Relaxed structures: Immm Rb2PtS2(011) on Fd-3m Ge(111)

4 cells of Rb2PtS2(011) on 6 of Ge(111), with [100] along [1-21]; the film is strained by −1.6% and −4.9% in the plane and +3.2% along its normal. The learned potential PET-MAD placed the film on the substrate, for up to three pairs of terminations. DFT then relaxed up to 6 Å on each side of the interface, with the rest of the substrate held and the rest of the film rigid, and the same atoms of each slab alone.

The interface (84 Ge, 6 H, 16 Pt, 32 Rb and 32 S atoms), relaxed in r2SCAN+rVV10:
170
Lattice="0 6.9296 0 -12.0024 0 0 0 0 60.48" pbc="T T F"
H -9.992 1.156 6.699
H -5.991 1.156 6.699
H -1.99 1.156 6.699
H -11.992 4.621 6.699
H -7.991 4.621 6.699
H -3.99 4.621 6.699
Ge -9.993 1.157 8.241
Ge -5.992 1.157 8.241
Ge -1.992 1.157 8.241
Ge -11.994 4.622 8.241
Ge -7.993 4.622 8.241
Ge -3.992 4.622 8.241
Ge -11.994 2.312 9.02
Ge -7.994 2.312 9.02
Ge -3.993 2.312 9.02
Ge -9.994 5.776 9.02
Ge -5.993 5.776 9.02
Ge -1.992 5.776 9.02
Ge -11.995 2.311 11.465
Ge -7.994 2.311 11.465
Ge -3.993 2.311 11.465
Ge -9.994 5.775 11.465
Ge -5.994 5.775 11.465
Ge -1.993 5.775 11.465
Ge -11.995 0.001 12.287
Ge -7.995 0.001 12.287
Ge -3.994 0.001 12.287
Ge -9.995 3.465 12.287
Ge -5.994 3.465 12.287
Ge -1.994 3.465 12.287
Ge -8.002 0 14.737
Ge -4.001 0 14.737
Ge 0 0 14.737
Ge -10.002 3.465 14.737
Ge -6.001 3.465 14.737
Ge -2 3.465 14.737
Ge -10.002 1.155 15.553
Ge -6.001 1.155 15.553
Ge -2 1.155 15.553
Ge -8.002 4.62 15.553
Ge -4.001 4.62 15.553
Ge 0 4.62 15.553
Ge -10.002 1.155 18.003
Ge -6.001 1.155 18.003
Ge -2 1.155 18.003
Ge -8.002 4.62 18.003
Ge -4.001 4.62 18.003
Ge 0 4.62 18.003
Ge -8.002 2.31 18.82
Ge -4.001 2.31 18.82
Ge 0 2.31 18.82
Ge -10.002 5.775 18.82
Ge -6.001 5.775 18.82
Ge -2 5.775 18.82
Ge -8.002 2.31 21.27
Ge -4.001 2.31 21.27
Ge 0 2.31 21.27
Ge -10.002 5.775 21.27
Ge -6.001 5.775 21.27
Ge -2 5.775 21.27
Ge -8.002 0 22.086
Ge -4.001 0 22.086
Ge 0 0 22.086
Ge -10.002 3.465 22.086
Ge -6.001 3.465 22.086
Ge -2 3.465 22.086
Ge -10.011 3.458 24.542
Ge -6.005 3.459 24.549
Ge -2.013 3.463 24.54
Ge -8.016 6.924 24.55
Ge -4.01 6.919 24.545
Ge 0 6.928 24.538
Ge -2.008 1.15 25.335
Ge -0.006 4.618 25.344
Ge -10.013 1.149 25.382
Ge -6.007 1.145 25.356
Ge -8.015 4.61 25.359
Ge -4.008 4.609 25.386
Ge -6.121 1.046 27.847
Ge -1.914 1.09 27.812
Ge -0.13 4.566 27.824
Ge -10.035 1.25 27.885
Ge -7.929 4.509 27.851
Ge -3.996 4.706 27.89
Ge -4.025 2.267 28.143
Ge -10.023 5.742 28.15
Ge -8.021 2.252 28.873
Ge -0.034 2.33 28.854
Ge -6.015 5.714 28.855
Ge -2.007 5.798 28.874
Rb -1.272 1.204 31.874
Rb -7.293 6.817 31.85
Rb -7.121 3.341 32.008
Rb -1.127 4.671 31.992
S -4.482 1.446 32.687
S -10.44 3.086 32.693
S -4.439 4.924 32.694
S -10.489 6.56 32.691
Pt -9.544 1.37 33.958
Pt -3.552 3.175 33.955
Pt -9.553 4.833 33.956
Pt -3.542 6.639 33.958
S -2.632 1.444 35.234
S -8.612 3.105 35.23
S -2.615 4.903 35.232
S -8.637 6.565 35.235
Rb -5.915 1.388 35.764
Rb -11.903 3.143 35.772
Rb -5.903 4.865 35.771
Rb -11.918 6.616 35.767
Rb -8.875 1.407 38.1
Rb -2.874 3.14 38.1
Rb -8.875 4.872 38.1
Rb -2.874 6.605 38.1
S -0.16 1.402 38.665
S -6.162 3.135 38.665
S -0.16 4.867 38.665
S -6.162 6.599 38.665
Pt -5.251 1.401 39.955
Pt -11.252 3.134 39.955
Pt -5.251 4.866 39.955
Pt -11.252 6.598 39.955
S -10.345 1.401 41.243
S -4.343 3.134 41.243
S -10.345 4.866 41.243
S -4.343 6.599 41.243
Rb -1.629 1.396 41.807
Rb -7.631 3.128 41.807
Rb -1.629 4.861 41.807
Rb -7.631 6.593 41.807
Rb -4.616 1.407 44.122
Rb -10.617 3.14 44.122
Rb -4.616 4.872 44.122
Rb -10.617 6.605 44.122
S -7.904 1.402 44.687
S -1.902 3.135 44.687
S -7.904 4.867 44.687
S -1.902 6.599 44.687
Pt -0.992 1.401 45.977
Pt -6.993 3.134 45.977
Pt -0.992 4.866 45.977
Pt -6.993 6.598 45.977
S -6.085 1.401 47.265
S -0.084 3.134 47.265
S -6.085 4.866 47.265
S -0.084 6.599 47.265
Rb -9.373 1.396 47.829
Rb -3.371 3.128 47.829
Rb -9.373 4.861 47.829
Rb -3.371 6.593 47.829
Rb -0.367 1.396 50.098
Rb -6.369 3.129 50.098
Rb -0.367 4.861 50.098
Rb -6.369 6.594 50.098
S -3.654 1.395 50.712
S -9.655 3.127 50.712
S -3.654 4.86 50.712
S -9.655 6.592 50.712
Pt -8.696 1.395 51.973
Pt -2.695 3.127 51.973
Pt -8.696 4.86 51.973
Pt -2.695 6.592 51.973
S -1.789 1.396 53.256
S -7.79 3.129 53.256
S -1.789 4.861 53.256
S -7.79 6.593 53.256
Rb -5.098 1.387 53.765
Rb -11.099 3.119 53.765
Rb -5.098 4.852 53.765
Rb -11.099 6.584 53.765

The strained slab of Immm Rb2PtS2(011) alone (16 Pt, 32 Rb and 32 S atoms), relaxed in r2SCAN+rVV10:
80
Lattice="0 6.9296 0 -12.0024 0 0 0 0 35.84" pbc="T T F"
Rb -1.206 1.401 7.149
Rb -7.208 3.134 7.149
Rb -1.206 4.866 7.149
Rb -7.208 6.599 7.149
S -4.497 1.401 7.596
S -10.498 3.134 7.596
S -4.497 4.866 7.596
S -10.498 6.599 7.596
Pt -9.594 1.401 8.892
Pt -3.592 3.134 8.892
Pt -9.594 4.866 8.892
Pt -3.592 6.599 8.892
S -2.653 1.401 10.175
S -8.654 3.134 10.175
S -2.653 4.866 10.175
S -8.654 6.599 10.175
Rb -5.912 1.399 10.771
Rb -11.913 3.132 10.771
Rb -5.912 4.864 10.771
Rb -11.913 6.597 10.771
Rb -8.903 1.402 13.057
Rb -2.902 3.135 13.057
Rb -8.903 4.867 13.057
Rb -2.902 6.6 13.057
S -0.188 1.397 13.621
S -6.189 3.13 13.621
S -0.188 4.862 13.621
S -6.189 6.594 13.621
Pt -5.279 1.396 14.912
Pt -11.28 3.128 14.912
Pt -5.279 4.861 14.912
Pt -11.28 6.593 14.912
S -10.372 1.396 16.2
S -4.371 3.129 16.2
S -10.372 4.861 16.2
S -4.371 6.594 16.2
Rb -1.657 1.391 16.764
Rb -7.658 3.123 16.764
Rb -1.657 4.856 16.764
Rb -7.658 6.588 16.764
Rb -4.644 1.402 19.079
Rb -10.645 3.135 19.079
Rb -4.644 4.867 19.079
Rb -10.645 6.6 19.079
S -7.931 1.397 19.643
S -1.93 3.13 19.643
S -7.931 4.862 19.643
S -1.93 6.594 19.643
Pt -1.02 1.396 20.934
Pt -7.021 3.128 20.934
Pt -1.02 4.861 20.934
Pt -7.021 6.593 20.934
S -6.113 1.396 22.222
S -0.112 3.129 22.222
S -6.113 4.861 22.222
S -0.112 6.594 22.222
Rb -9.4 1.391 22.786
Rb -3.399 3.123 22.786
Rb -9.4 4.856 22.786
Rb -3.399 6.588 22.786
Rb -0.395 1.391 25.055
Rb -6.396 3.124 25.055
Rb -0.395 4.856 25.055
Rb -6.396 6.589 25.055
S -3.681 1.39 25.668
S -9.683 3.122 25.668
S -3.681 4.855 25.668
S -9.683 6.587 25.668
Pt -8.724 1.39 26.93
Pt -2.722 3.122 26.93
Pt -8.724 4.855 26.93
Pt -2.722 6.587 26.93
S -1.816 1.391 28.212
S -7.817 3.123 28.212
S -1.816 4.856 28.212
S -7.817 6.588 28.212
Rb -5.125 1.382 28.721
Rb -11.127 3.114 28.721
Rb -5.125 4.846 28.721
Rb -11.127 6.579 28.721
